Relaxed structures from a DFT study of interstitial H at the Si core of the basal 90° Shockley partial in SiC (P63mc)

They can include metastable forms and reference structures, such as a clean host or a free molecule. Learned potentials proposed many of the starting structures, and made any amorphous part.

The defect in the dipole's cell (C448HSi448, charge -2, net moment 1 μB), relaxed in r2SCAN:
897
Lattice="19.5304 -20.1947 -1.4829 17.7455 20.1947 1.5496 0 0 12.3107" pbc="T T T"
C 7.012 -2.982 -0.084
Si 5.335 -2.253 -0.095
C 19.124 -17.964 0.002
Si 20.918 -17.345 -0.011
C 15.701 -15.417 0.018
C 20.995 -15.449 0.005
Si 17.473 -14.798 0.014
Si 22.786 -14.828 0.004
C 17.504 -12.904 0.024
C 22.818 -12.921 0.023
Si 15.739 -12.275 0.028
Si 21.046 -12.286 0.024
Si 26.39 -12.314 0.041
C 10.427 -10.424 0.028
C 15.736 -10.395 0.038
C 21.051 -10.391 0.037
C 26.397 -10.396 0.045
Si 13.961 -9.782 0.038
Si 19.271 -9.759 0.04
Si 24.615 -9.75 0.041
C 8.645 -7.959 0.004
C 13.937 -7.903 0.049
C 24.605 -7.837 0.047
Si 10.417 -7.362 0.036
Si 26.386 -7.183 0.05
C 31.792 -5.279 0.028
Si 6.934 -4.854 -0.032
C 33.715 -2.791 0.019
Si 31.934 -2.099 0.023
C 32.302 -0.228 0.04
C 19.244 -7.863 0.051
C 29.966 -7.815 0.05
Si 15.691 -7.26 0.055
Si 21.015 -7.232 0.05
C 10.409 -5.512 0.057
C 15.637 -5.376 0.071
C 20.956 -5.342 0.059
C 26.358 -5.273 0.055
Si 12.134 -4.821 0.076
Si 17.384 -4.727 0.069
Si 22.725 -4.695 0.057
Si 28.147 -4.59 0.067
C 12.081 -2.937 0.118
C 17.268 -2.835 0.082
C 22.599 -2.804 0.062
C 28.087 -2.658 0.098
Si 10.319 -2.407 0.146
Si 15.475 -2.218 0.1
Si 20.778 -2.187 0.068
Si 26.159 -2.098 0.077
C 15.249 -0.333 0.124
C 20.548 -0.305 0.073
C 25.74 -0.253 0.067
Si 18.754 0.321 0.084
Si 13.424 0.278 0.178
Si 28.682 0.558 0.24
C 9.903 -0.575 0.437
C 8.308 -0.558 1.102
Si 7.89 -2.389 1.441
C 2.939 -0.318 1.436
Si 4.766 0.293 1.381
C 4.947 2.184 1.442
Si 6.787 2.764 1.442
Si 18.261 -17.328 1.542
C 23.665 -15.47 1.538
Si 20.119 -14.811 1.547
Si 7.765 -7.356 1.537
C 7.778 -5.499 1.521
C 4.439 -2.878 1.456
Si 2.717 -2.212 1.466
Si 36.709 0.338 1.546
Si 26.638 0.53 1.549
C 6.825 4.676 1.494
C 8.637 7.221 1.549
C 12.204 9.785 1.547
Si 10.426 10.447 1.54
Si 15.774 10.414 1.549
C 15.797 12.316 1.535
C 21.099 12.28 1.535
Si 17.582 12.935 1.532
Si 22.871 12.883 1.535
Si 12.229 13.001 1.526
C 17.643 14.827 1.517
C 22.908 14.76 1.515
Si 14.085 15.507 1.517
Si 19.434 15.453 1.51
C 19.557 17.349 1.484
Si 17.814 18 1.494
C 18.34 -15.436 1.551
Si 14.842 -14.774 1.56
C 14.862 -12.89 1.566
C 20.155 -12.911 1.56
C 25.491 -12.944 1.574
Si 13.093 -12.275 1.568
Si 18.387 -12.282 1.565
Si 23.715 -12.296 1.566
C 13.087 -10.407 1.574
C 18.388 -10.393 1.576
C 23.723 -10.391 1.578
Si 11.311 -9.813 1.569
Si 16.612 -9.765 1.579
Si 21.94 -9.755 1.578
Si 27.289 -9.745 1.587
C 11.298 -7.95 1.576
C 16.583 -7.875 1.591
C 21.92 -7.854 1.588
C 27.291 -7.819 1.588
Si 13.049 -7.301 1.59
Si 18.346 -7.243 1.592
Si 23.698 -7.212 1.588
Si 29.075 -7.166 1.593
C 13.014 -5.427 1.611
C 18.285 -5.356 1.604
C 23.648 -5.318 1.595
C 29.087 -5.24 1.592
Si 9.54 -4.92 1.597
Si 14.746 -4.753 1.614
Si 20.044 -4.714 1.601
Si 25.426 -4.653 1.597
Si 30.919 -4.646 1.582
C 14.646 -2.86 1.639
C 19.92 -2.823 1.608
C 25.311 -2.765 1.61
C 31 -2.751 1.575
Si 18.116 -2.201 1.62
Si 23.463 -2.158 1.605
Si 34.668 -2.176 1.559
Si 29.201 -2.054 1.588
C 17.907 -0.316 1.629
C 23.177 -0.285 1.606
C 34.918 -0.285 1.561
C 29.687 -0.214 1.584
Si 21.397 0.334 1.609
Si 31.446 0.394 1.573
C 10.512 2.084 1.64
C 15.934 2.203 1.625
C 21.242 2.227 1.597
C 31.609 2.283 1.572
C 26.429 2.393 1.589
Si 12.302 2.768 1.633
Si 17.697 2.837 1.608
Si 22.989 2.866 1.59
Si 33.379 2.888 1.565
Si 28.173 3.013 1.591
C 12.238 4.674 1.591
C 17.612 4.728 1.588
C 22.921 4.753 1.579
C 28.185 4.865 1.579
Si 8.63 5.285 1.555
Si 14.02 5.333 1.588
Si 19.379 5.363 1.581
Si 24.672 5.407 1.574
Si 29.953 5.446 1.577
C 13.99 7.244 1.568
C 19.337 7.257 1.568
C 24.645 7.285 1.568
C 29.956 7.318 1.578
Si 12.203 7.87 1.562
Si 17.557 7.881 1.566
Si 22.872 7.883 1.566
Si 28.179 7.909 1.575
C 17.548 9.773 1.552
C 22.856 9.759 1.556
Si 21.089 10.392 1.551
Si 26.396 10.371 1.564
C 9.557 -3.09 1.657
Si 12.863 -2.26 1.665
C 12.577 -0.379 1.744
Si 16.099 0.309 1.653
Si 10.705 0.184 1.879
Si 7.491 0.209 2.75
C 5.62 -0.362 2.891
Si 6.934 -4.854 3.046
C 7.012 -2.982 2.994
Si 5.334 -2.253 2.983
Si 2.085 0.323 2.986
C 7.691 2.105 2.971
C 2.254 2.214 3.005
Si 4.065 2.827 2.99
Si 5.935 5.332 3.035
Si 22.07 15.42 3.046
C 16.896 17.366 3.035
C 19.12 -17.966 3.078
Si 20.916 -17.345 3.066
C 15.702 -15.418 3.096
C 20.993 -15.449 3.082
Si 17.473 -14.799 3.092
Si 22.785 -14.829 3.081
C 17.504 -12.905 3.102
C 22.817 -12.922 3.1
Si 15.74 -12.275 3.106
Si 21.045 -12.286 3.102
Si 26.39 -12.314 3.119
C 10.427 -10.421 3.106
C 15.736 -10.395 3.116
C 21.051 -10.391 3.114
C 26.398 -10.396 3.123
Si 13.961 -9.781 3.116
Si 19.271 -9.76 3.117
Si 24.618 -9.747 3.118
C 8.645 -7.958 3.082
C 13.937 -7.902 3.127
C 19.244 -7.864 3.129
C 24.611 -7.831 3.125
C 29.97 -7.823 3.13
Si 10.416 -7.362 3.114
Si 15.691 -7.26 3.132
Si 21.016 -7.231 3.128
Si 26.395 -7.174 3.127
C 10.409 -5.512 3.135
C 15.637 -5.376 3.149
C 20.956 -5.342 3.137
C 26.377 -5.257 3.13
C 31.811 -5.312 3.12
Si 17.384 -4.728 3.146
Si 22.725 -4.693 3.135
Si 28.175 -4.565 3.128
C 22.6 -2.803 3.142
C 33.744 -2.808 3.104
C 28.171 -2.594 3.128
Si 20.78 -2.188 3.147
Si 26.207 -2.063 3.128
Si 31.976 -2.139 3.11
C 32.288 -0.258 3.099
C 25.828 -0.226 3.121
Si 24.045 0.354 3.131
Si 34.067 0.353 3.097
C 18.6 2.215 3.148
C 34.227 2.245 3.1
C 23.865 2.251 3.128
C 29.034 2.399 3.115
Si 9.544 2.692 3.134
Si 20.355 2.848 3.136
Si 25.578 2.948 3.129
Si 30.781 2.944 3.112
C 9.532 4.628 3.111
C 14.934 4.713 3.131
C 20.274 4.736 3.122
C 25.549 4.82 3.119
C 30.825 4.822 3.112
Si 11.32 5.299 3.122
Si 16.708 5.355 3.124
Si 22.034 5.374 3.117
Si 27.304 5.456 3.117
C 11.311 7.224 3.103
C 16.669 7.255 3.107
C 21.995 7.262 3.107
C 27.295 7.32 3.115
Si 9.53 7.868 3.088
Si 14.882 7.878 3.105
Si 20.22 7.88 3.104
Si 25.52 7.9 3.109
C 9.536 9.792 3.079
C 14.879 9.779 3.09
C 20.206 9.765 3.092
C 25.509 9.764 3.103
Si 13.1 10.428 3.083
Si 18.437 10.405 3.088
Si 23.737 10.379 3.094
C 13.119 12.344 3.068
C 18.455 12.3 3.074
C 23.737 12.253 3.079
Si 20.233 12.917 3.071
Si 14.914 12.955 3.07
C 20.288 14.806 3.052
C 14.969 14.851 3.056
Si 16.774 15.471 3.052
Si 12.134 -4.821 3.154
C 12.081 -2.937 3.196
C 17.267 -2.836 3.159
Si 10.319 -2.407 3.224
Si 15.474 -2.218 3.178
C 15.248 -0.334 3.202
C 20.557 -0.306 3.151
Si 18.759 0.322 3.162
Si 28.842 0.526 3.167
C 13.244 2.171 3.182
Si 15.016 2.819 3.161
Si 13.424 0.278 3.256
C 9.903 -0.575 3.515
C 8.309 -0.558 4.179
C 4.438 -2.878 4.534
Si 7.89 -2.389 4.518
Si 2.716 -2.212 4.544
C 2.94 -0.318 4.513
Si 4.767 0.293 4.458
C 4.948 2.184 4.52
Si 6.787 2.763 4.52
Si 18.26 -17.329 4.62
C 23.665 -15.47 4.615
C 18.339 -15.437 4.629
Si 14.841 -14.774 4.636
Si 20.119 -14.811 4.624
C 14.862 -12.89 4.643
C 20.155 -12.911 4.638
Si 13.093 -12.275 4.645
Si 18.386 -12.282 4.642
Si 23.715 -12.295 4.643
Si 11.311 -9.813 4.648
Si 7.765 -7.356 4.615
C 7.778 -5.5 4.599
Si 34.676 -2.179 4.642
C 34.906 -0.287 4.635
C 29.739 -0.199 4.642
Si 36.702 0.337 4.622
Si 31.47 0.387 4.642
C 31.613 2.282 4.646
Si 33.378 2.886 4.641
C 6.825 4.676 4.571
Si 8.63 5.285 4.633
C 8.638 7.221 4.627
C 13.991 7.243 4.646
C 19.338 7.257 4.645
C 24.642 7.293 4.649
Si 12.204 7.869 4.64
Si 17.558 7.881 4.644
Si 22.87 7.887 4.645
C 12.206 9.785 4.625
C 17.548 9.773 4.63
C 22.855 9.761 4.634
Si 10.427 10.443 4.619
Si 15.773 10.413 4.626
Si 21.088 10.394 4.629
Si 26.395 10.371 4.642
C 15.795 12.316 4.612
C 21.098 12.281 4.613
Si 17.581 12.935 4.61
Si 22.87 12.883 4.613
Si 12.237 12.983 4.611
C 17.642 14.827 4.594
C 22.907 14.76 4.593
Si 14.097 15.493 4.598
Si 19.434 15.453 4.587
C 19.557 17.349 4.561
Si 17.814 17.999 4.572
C 18.024 19.893 4.563
C 25.491 -12.944 4.651
C 13.087 -10.408 4.653
C 18.387 -10.393 4.654
C 23.724 -10.389 4.654
Si 16.612 -9.765 4.657
Si 21.941 -9.754 4.655
Si 27.29 -9.744 4.664
C 11.298 -7.95 4.654
C 16.583 -7.875 4.669
C 21.923 -7.851 4.664
C 27.293 -7.818 4.665
Si 13.049 -7.301 4.668
Si 18.346 -7.243 4.669
Si 23.702 -7.208 4.665
Si 29.077 -7.164 4.667
C 13.014 -5.428 4.689
C 18.285 -5.356 4.681
C 23.656 -5.312 4.67
C 29.091 -5.233 4.664
Si 9.54 -4.92 4.675
Si 14.746 -4.753 4.692
Si 20.043 -4.714 4.677
Si 30.925 -4.653 4.66
Si 25.438 -4.639 4.668
C 9.557 -3.09 4.735
C 14.645 -2.861 4.716
C 19.917 -2.824 4.684
C 31.015 -2.761 4.653
C 25.341 -2.745 4.669
Si 12.863 -2.26 4.743
Si 18.114 -2.202 4.696
Si 23.48 -2.154 4.674
Si 29.226 -2.031 4.654
C 17.906 -0.317 4.704
C 23.21 -0.281 4.676
Si 16.099 0.309 4.729
Si 21.415 0.335 4.682
Si 26.722 0.51 4.674
C 10.512 2.085 4.718
C 15.934 2.203 4.702
C 21.245 2.227 4.675
C 26.446 2.376 4.661
Si 12.302 2.769 4.71
Si 17.697 2.837 4.685
Si 22.99 2.865 4.666
Si 28.179 3.01 4.652
C 12.238 4.674 4.669
C 17.613 4.728 4.665
C 22.921 4.754 4.657
C 28.187 4.867 4.652
Si 14.02 5.333 4.665
Si 19.38 5.363 4.658
Si 24.668 5.419 4.654
Si 29.955 5.447 4.651
C 29.957 7.32 4.655
Si 28.18 7.913 4.654
C 12.576 -0.378 4.822
Si 10.704 0.184 4.957
Si 7.491 0.209 5.827
C 5.62 -0.362 5.969
C 7.692 2.105 6.049
Si 20.918 -17.345 6.143
Si 6.934 -4.854 6.123
C 7.012 -2.982 6.071
Si 5.334 -2.253 6.061
Si 2.085 0.323 6.062
Si 28.844 0.526 6.111
C 2.254 2.214 6.081
Si 4.065 2.827 6.067
Si 5.935 5.332 6.112
Si 20.232 12.918 6.149
C 14.974 14.845 6.14
C 20.287 14.806 6.13
Si 22.07 15.42 6.124
Si 16.777 15.469 6.133
C 16.901 17.365 6.117
C 19.124 -17.964 6.154
C 15.7 -15.418 6.174
C 20.995 -15.449 6.159
Si 17.473 -14.799 6.17
Si 22.786 -14.828 6.158
C 17.504 -12.904 6.18
C 22.818 -12.921 6.177
Si 15.739 -12.275 6.183
Si 21.046 -12.286 6.178
Si 26.39 -12.314 6.196
C 10.427 -10.424 6.185
C 15.735 -10.395 6.194
C 21.051 -10.39 6.191
C 26.398 -10.396 6.2
Si 13.96 -9.782 6.194
Si 19.271 -9.759 6.194
Si 24.618 -9.747 6.195
C 8.645 -7.959 6.16
C 13.937 -7.903 6.205
C 19.244 -7.863 6.205
C 24.611 -7.831 6.202
C 29.97 -7.823 6.206
Si 10.417 -7.362 6.192
Si 15.691 -7.26 6.21
Si 21.016 -7.231 6.205
Si 26.395 -7.174 6.203
C 10.409 -5.512 6.213
C 15.637 -5.377 6.227
C 20.956 -5.341 6.212
C 26.377 -5.257 6.203
C 31.811 -5.312 6.202
Si 12.134 -4.821 6.231
Si 17.384 -4.728 6.224
Si 22.725 -4.693 6.208
Si 28.175 -4.565 6.198
C 17.267 -2.836 6.236
C 22.599 -2.803 6.207
C 33.744 -2.807 6.186
C 28.171 -2.595 6.189
Si 20.779 -2.188 6.218
Si 26.207 -2.063 6.207
Si 31.975 -2.139 6.189
C 20.556 -0.306 6.218
C 32.285 -0.258 6.188
C 25.829 -0.225 6.227
Si 18.758 0.322 6.234
Si 24.045 0.355 6.218
Si 34.065 0.353 6.177
C 18.599 2.215 6.224
C 34.227 2.245 6.178
C 23.864 2.252 6.206
C 29.031 2.397 6.187
Si 9.544 2.692 6.212
Si 15.016 2.819 6.238
Si 20.354 2.848 6.212
Si 25.577 2.949 6.193
Si 30.78 2.943 6.183
C 9.532 4.628 6.188
C 14.935 4.713 6.208
C 20.274 4.736 6.199
C 25.548 4.821 6.191
C 30.824 4.821 6.187
Si 11.321 5.299 6.2
Si 16.708 5.355 6.201
Si 22.033 5.374 6.194
Si 27.304 5.455 6.189
C 11.312 7.225 6.181
C 16.67 7.254 6.185
C 21.995 7.262 6.185
C 27.295 7.32 6.192
Si 9.53 7.867 6.167
Si 14.883 7.877 6.182
Si 20.22 7.88 6.182
Si 25.52 7.9 6.188
C 9.536 9.79 6.157
C 14.88 9.777 6.168
C 20.205 9.765 6.17
C 25.509 9.764 6.182
Si 13.103 10.424 6.164
Si 18.436 10.405 6.167
Si 23.737 10.379 6.172
C 13.124 12.334 6.153
C 18.454 12.301 6.152
C 23.737 12.253 6.157
Si 14.916 12.951 6.151
C 12.081 -2.937 6.273
Si 10.319 -2.407 6.302
Si 15.474 -2.218 6.255
C 15.248 -0.333 6.279
Si 13.424 0.278 6.333
C 13.244 2.171 6.26
C 9.903 -0.575 6.592
C 8.309 -0.558 7.257
Si 4.767 0.293 7.536
C 4.439 -2.878 7.612
Si 7.89 -2.389 7.596
Si 2.717 -2.212 7.622
C 2.94 -0.318 7.591
C 4.947 2.184 7.597
Si 6.788 2.764 7.597
C 6.825 4.676 7.649
C 19.557 17.349 7.642
C 18.025 19.893 7.637
Si 18.269 -17.323 7.695
C 23.665 -15.47 7.693
C 18.344 -15.432 7.706
Si 14.839 -14.774 7.714
Si 20.122 -14.808 7.701
C 14.859 -12.891 7.721
C 20.157 -12.909 7.715
C 25.491 -12.944 7.728
Si 13.09 -12.279 7.723
Si 18.389 -12.278 7.719
Si 23.715 -12.296 7.72
C 13.086 -10.41 7.731
C 18.388 -10.39 7.73
C 23.723 -10.39 7.731
Si 11.31 -9.814 7.726
Si 16.612 -9.764 7.734
Si 21.94 -9.755 7.732
Si 27.289 -9.745 7.741
C 11.298 -7.951 7.732
C 16.583 -7.875 7.746
C 21.92 -7.853 7.741
C 27.291 -7.819 7.742
Si 7.765 -7.356 7.693
Si 13.049 -7.301 7.745
Si 18.346 -7.243 7.747
Si 23.698 -7.212 7.741
Si 29.075 -7.166 7.741
C 7.778 -5.5 7.676
C 23.648 -5.318 7.745
C 29.087 -5.24 7.736
Si 25.426 -4.653 7.738
Si 30.918 -4.646 7.739
C 25.31 -2.765 7.727
C 30.999 -2.751 7.731
Si 23.461 -2.158 7.742
Si 34.668 -2.176 7.724
Si 29.199 -2.056 7.723
C 23.175 -0.284 7.745
C 34.918 -0.285 7.708
C 29.676 -0.213 7.706
Si 36.709 0.338 7.697
Si 31.441 0.394 7.714
C 31.607 2.282 7.72
C 26.426 2.394 7.734
Si 22.988 2.866 7.743
Si 33.378 2.887 7.717
Si 28.172 3.01 7.716
C 12.238 4.674 7.747
C 17.612 4.728 7.742
C 22.921 4.753 7.735
C 28.185 4.863 7.726
Si 8.63 5.285 7.71
Si 14.02 5.333 7.743
Si 19.379 5.363 7.736
Si 24.671 5.408 7.735
Si 29.953 5.446 7.725
C 8.638 7.221 7.705
C 13.991 7.243 7.724
C 19.337 7.257 7.723
C 24.645 7.285 7.729
C 29.956 7.317 7.732
Si 12.204 7.87 7.718
Si 17.557 7.881 7.721
Si 22.871 7.883 7.723
Si 28.179 7.909 7.732
C 12.206 9.785 7.705
C 17.548 9.773 7.708
C 22.856 9.759 7.712
Si 10.427 10.443 7.696
Si 15.773 10.413 7.706
Si 21.089 10.393 7.707
Si 26.396 10.371 7.72
C 15.795 12.316 7.694
C 21.098 12.28 7.691
Si 17.581 12.935 7.689
Si 22.87 12.883 7.691
Si 12.237 12.984 7.692
C 17.642 14.827 7.676
C 22.907 14.76 7.671
Si 14.097 15.493 7.679
Si 19.434 15.453 7.667
Si 17.814 17.999 7.652
C 13.014 -5.427 7.766
C 18.285 -5.356 7.759
Si 9.54 -4.92 7.753
Si 14.746 -4.753 7.77
Si 20.044 -4.714 7.754
C 9.557 -3.09 7.813
C 14.646 -2.86 7.794
C 19.92 -2.823 7.759
Si 12.863 -2.26 7.821
Si 18.116 -2.201 7.773
C 17.907 -0.316 7.779
Si 16.099 0.309 7.806
Si 21.395 0.334 7.755
Si 26.619 0.531 7.802
C 10.512 2.084 7.796
C 15.934 2.203 7.78
C 21.242 2.227 7.752
Si 12.303 2.769 7.788
Si 17.697 2.837 7.762
C 12.577 -0.378 7.899
Si 10.705 0.184 8.034
Si 7.491 0.209 8.906
C 5.621 -0.361 9.047
C 7.012 -2.982 9.149
Si 5.335 -2.253 9.138
Si 2.085 0.324 9.14
Si 28.677 0.555 9.062
C 7.692 2.105 9.127
Si 4.065 2.827 9.145
C 19.123 -17.962 9.233
Si 20.919 -17.343 9.221
C 20.995 -15.447 9.237
Si 17.484 -14.785 9.248
Si 22.786 -14.828 9.236
C 8.645 -7.959 9.237
Si 6.934 -4.854 9.201
C 28.087 -2.658 9.222
C 32.3 -0.228 9.244
Si 34.084 0.364 9.241
C 2.255 2.215 9.159
Si 5.935 5.332 9.19
Si 9.53 7.868 9.245
C 9.536 9.792 9.235
C 14.878 9.779 9.247
C 20.206 9.765 9.248
Si 13.1 10.428 9.245
Si 18.437 10.405 9.244
Si 23.738 10.377 9.249
C 13.119 12.345 9.238
C 18.455 12.3 9.23
C 23.738 12.252 9.234
Si 20.233 12.917 9.227
Si 14.914 12.956 9.232
C 20.288 14.806 9.209
C 14.969 14.851 9.224
Si 22.07 15.42 9.202
Si 16.775 15.471 9.214
C 16.896 17.366 9.199
C 15.717 -15.391 9.251
C 17.509 -12.895 9.257
C 22.818 -12.921 9.255
Si 15.739 -12.276 9.261
Si 21.046 -12.285 9.257
Si 26.39 -12.314 9.274
C 10.427 -10.426 9.262
C 15.736 -10.396 9.271
C 21.051 -10.39 9.269
C 26.397 -10.396 9.277
Si 13.961 -9.782 9.271
Si 19.271 -9.759 9.272
Si 24.615 -9.75 9.273
C 13.937 -7.903 9.283
C 19.244 -7.863 9.283
C 24.605 -7.837 9.28
C 29.966 -7.815 9.287
Si 10.417 -7.362 9.269
Si 15.691 -7.26 9.288
Si 21.015 -7.232 9.282
Si 26.386 -7.183 9.28
C 10.409 -5.512 9.29
C 15.637 -5.376 9.304
C 20.956 -5.342 9.291
C 26.358 -5.273 9.279
C 31.792 -5.278 9.294
Si 12.134 -4.821 9.309
Si 17.385 -4.727 9.301
Si 22.725 -4.695 9.286
Si 28.146 -4.59 9.26
C 17.268 -2.835 9.314
C 22.599 -2.804 9.288
C 33.715 -2.791 9.272
Si 15.475 -2.218 9.333
Si 20.777 -2.187 9.297
Si 26.158 -2.098 9.259
Si 31.934 -2.099 9.276
C 20.548 -0.305 9.298
C 25.731 -0.254 9.279
Si 18.754 0.322 9.313
Si 23.985 0.353 9.287
C 13.244 2.171 9.338
C 18.597 2.215 9.302
C 23.858 2.25 9.286
C 34.236 2.256 9.253
C 29.022 2.373 9.258
Si 9.544 2.692 9.289
Si 15.016 2.819 9.316
Si 20.352 2.848 9.29
Si 25.581 2.927 9.285
Si 30.782 2.939 9.257
C 9.532 4.628 9.266
C 14.934 4.713 9.286
C 20.273 4.736 9.277
C 25.551 4.802 9.281
C 30.817 4.815 9.263
Si 11.32 5.299 9.277
Si 16.708 5.355 9.279
Si 22.032 5.373 9.272
Si 27.306 5.44 9.272
C 11.311 7.224 9.258
C 16.669 7.255 9.263
C 21.994 7.262 9.262
C 27.296 7.309 9.271
Si 14.882 7.878 9.26
Si 20.22 7.88 9.26
Si 25.521 7.897 9.266
C 25.51 9.762 9.259
C 12.081 -2.937 9.351
Si 10.319 -2.407 9.379
C 15.249 -0.333 9.356
Si 13.424 0.278 9.41
C 9.903 -0.575 9.67
C 8.309 -0.558 10.335
Si 4.767 0.293 10.614
C 4.439 -2.878 10.689
Si 7.89 -2.389 10.674
Si 2.717 -2.211 10.699
C 2.94 -0.317 10.669
C 4.948 2.185 10.675
Si 6.787 2.763 10.675
C 6.825 4.676 10.727
C 22.908 14.759 10.748
Si 19.434 15.453 10.744
C 19.557 17.349 10.719
Si 17.814 18 10.73
C 18.024 19.895 10.717
Si 18.269 -17.323 10.778
C 23.665 -15.47 10.771
C 18.344 -15.432 10.784
Si 14.84 -14.773 10.793
Si 20.122 -14.808 10.78
C 14.859 -12.89 10.799
C 20.157 -12.909 10.794
C 25.491 -12.945 10.806
Si 13.09 -12.278 10.8
Si 18.389 -12.278 10.799
Si 23.714 -12.297 10.799
C 13.086 -10.41 10.807
C 18.388 -10.39 10.81
C 23.722 -10.392 10.81
Si 11.31 -9.814 10.803
Si 16.612 -9.764 10.812
Si 21.939 -9.756 10.81
Si 27.288 -9.744 10.819
C 11.298 -7.951 10.809
C 16.583 -7.875 10.824
C 21.919 -7.854 10.82
C 27.288 -7.818 10.82
Si 7.765 -7.356 10.77
Si 13.049 -7.301 10.823
Si 18.346 -7.243 10.825
Si 23.697 -7.214 10.82
Si 29.069 -7.157 10.823
C 7.778 -5.5 10.754
C 13.014 -5.427 10.844
C 18.286 -5.356 10.837
C 23.647 -5.318 10.825
C 29.061 -5.222 10.819
Si 9.54 -4.92 10.83
Si 14.746 -4.753 10.847
Si 20.044 -4.714 10.833
Si 25.427 -4.657 10.823
Si 30.866 -4.581 10.815
C 19.92 -2.822 10.839
C 25.318 -2.763 10.824
C 30.869 -2.607 10.808
Si 23.458 -2.159 10.83
Si 34.667 -2.17 10.797
Si 28.876 -2.018 10.814
C 23.16 -0.286 10.832
C 34.908 -0.278 10.789
C 28.32 -0.206 10.81
H 30.228 0.2 10.792
Si 21.385 0.332 10.838
Si 36.706 0.341 10.777
Si 26.531 0.373 10.825
Si 31.621 0.515 10.798
C 21.237 2.227 10.83
C 26.457 2.282 10.817
C 31.66 2.365 10.802
Si 17.696 2.837 10.841
Si 22.982 2.866 10.823
Si 33.415 2.93 10.796
Si 28.177 2.96 10.809
C 12.238 4.674 10.825
C 17.612 4.728 10.82
C 22.918 4.753 10.813
C 28.181 4.827 10.808
Si 8.63 5.285 10.788
Si 14.02 5.333 10.821
Si 19.379 5.363 10.814
Si 24.668 5.411 10.81
Si 29.947 5.432 10.807
C 8.637 7.221 10.782
C 13.99 7.244 10.801
C 19.337 7.257 10.801
C 24.643 7.287 10.804
C 29.953 7.308 10.81
Si 12.203 7.87 10.796
Si 17.557 7.881 10.799
Si 22.87 7.884 10.8
Si 28.179 7.907 10.809
C 12.204 9.786 10.783
C 17.548 9.773 10.786
C 22.856 9.759 10.79
Si 10.426 10.447 10.775
Si 15.773 10.414 10.783
Si 21.089 10.393 10.784
Si 26.396 10.37 10.798
C 15.797 12.316 10.771
C 21.099 12.28 10.768
Si 17.582 12.935 10.767
Si 22.871 12.883 10.769
Si 12.229 13.001 10.777
C 17.643 14.827 10.753
Si 14.085 15.508 10.761
C 9.557 -3.09 10.891
C 14.646 -2.86 10.872
Si 12.864 -2.26 10.898
Si 18.116 -2.201 10.852
C 17.906 -0.316 10.859
Si 16.099 0.309 10.884
C 10.512 2.085 10.873
C 15.933 2.203 10.858
Si 12.303 2.769 10.866
C 12.577 -0.378 10.977
Si 10.705 0.184 11.112
Si 7.491 0.209 11.983
C 5.62 -0.361 12.125
Si 2.085 0.324 12.218
C 7.692 2.105 12.204
C 2.254 2.215 12.238
Si 4.065 2.827 12.222
Si 34.085 0.364 12.342
C 34.237 2.256 12.335
Si 25.583 2.926 12.35
Si 30.783 2.94 12.349
C 9.532 4.628 12.344
C 25.551 4.801 12.341
C 30.818 4.816 12.347
Si 5.935 5.332 12.268
Si 27.306 5.441 12.345
C 11.311 7.224 12.336
C 16.669 7.255 12.34
C 21.994 7.262 12.34
C 27.296 7.309 12.345
Si 9.53 7.868 12.322
Si 14.882 7.878 12.338
Si 20.22 7.88 12.338
Si 25.522 7.897 12.341
C 9.535 9.793 12.312
C 14.878 9.779 12.323
C 20.206 9.765 12.325
C 25.51 9.762 12.336
Si 13.1 10.428 12.319
Si 18.437 10.404 12.322
Si 23.738 10.377 12.327
C 13.121 12.343 12.309
C 18.456 12.3 12.307
C 23.738 12.252 12.312
Si 20.233 12.917 12.304
Si 14.915 12.957 12.306
C 20.289 14.806 12.286
C 14.969 14.853 12.295
Si 22.071 15.421 12.279
Si 16.774 15.472 12.288
C 16.894 17.369 12.272
Si 23.991 0.353 12.373
C 13.244 2.171 12.415
C 18.597 2.215 12.381
C 23.859 2.249 12.359
C 29.023 2.377 12.357
Si 9.544 2.692 12.367
Si 15.016 2.819 12.394
Si 20.352 2.848 12.37
C 14.934 4.713 12.364
C 20.273 4.736 12.355
Si 11.32 5.299 12.355
Si 16.708 5.355 12.357
Si 22.032 5.373 12.35
C 18.024 19.895 13.794
